Relaxed point defects in MoSi (P4/nmm)

Each is one defect in a periodic cell, named by the atoms that it adds and removes. Nearby atoms may have rearranged, and its site needn't be the most stable one. Unless it was free, the lattice is the bulk crystal's, which may come from another functional.

Cd in place of one Si atom (CdMo32Si31), relaxed in r2SCAN:
64
Lattice="6.3619 6.3619 -5.5029 6.3619 -6.3619 -5.5029 -6.3619 -6.3619 -5.5029" pbc="T T T"
Si 4.001 -5.567 -13.049
Si 7.157 -2.411 -13.049
Mo 2.375 -7.158 -11.821
Mo 2.375 -3.976 -11.821
Mo 5.495 -3.905 -11.761
Mo 0.795 0.795 -10.305
Mo 0.795 -8.75 -10.193
Mo 0.795 -5.567 -10.192
Mo 3.956 -5.567 -10.187
Mo 0.795 -2.384 -10.193
Mo 3.971 -2.381 -10.196
Mo 7.157 -2.365 -10.187
Mo 3.974 0.795 -10.193
Mo 7.157 0.795 -10.192
Mo 10.34 0.795 -10.193
Si -0.814 -10.319 -8.955
Si -0.814 -0.814 -8.955
Si 2.405 -0.814 -8.955
Si -0.786 -7.161 -8.938
Si 2.376 -7.161 -8.938
Si -0.786 -3.973 -8.938
Si 2.376 -3.973 -8.938
Si 5.571 -3.98 -8.949
Si 5.563 -0.786 -8.938
Si 8.751 -0.786 -8.938
Si 5.563 2.376 -8.938
Si 8.751 2.376 -8.938
Si -2.398 -8.735 -7.574
Si -2.381 -5.567 -7.576
Si 0.795 -5.567 -7.568
Si 3.971 -5.567 -7.576
Si -2.398 -2.398 -7.574
Si 3.989 -2.398 -7.574
Si 7.157 -2.381 -7.576
Cd 0.795 0.795 -7.572
Si 7.157 0.795 -7.568
Si 0.795 -2.361 -7.546
Si 3.951 0.795 -7.546
Mo -3.976 -7.158 -6.326
Mo -0.796 -7.147 -6.318
Mo 2.386 -7.147 -6.318
Mo -3.976 -3.976 -6.326
Mo -0.796 -3.987 -6.318
Mo 2.386 -3.987 -6.318
Mo 5.566 -3.976 -6.326
Mo -0.867 -0.867 -6.258
Mo 2.457 -0.867 -6.258
Mo 5.577 -0.796 -6.318
Mo 5.577 2.386 -6.318
Mo 2.457 2.457 -6.258
Mo -2.391 -2.391 -4.693
Mo 0.795 -2.406 -4.684
Mo 3.981 -2.391 -4.693
Mo 0.795 0.795 -4.703
Mo 3.997 0.795 -4.684
Mo 3.981 3.981 -4.693
Si -3.957 -3.957 -3.452
Si -0.791 -0.791 -3.446
Si 2.381 -0.791 -3.446
Si 2.381 2.381 -3.446
Si -2.373 -2.373 -2.072
Si 0.795 -2.391 -2.073
Si 0.795 0.795 -2.083
Mo -0.796 -0.796 -0.823
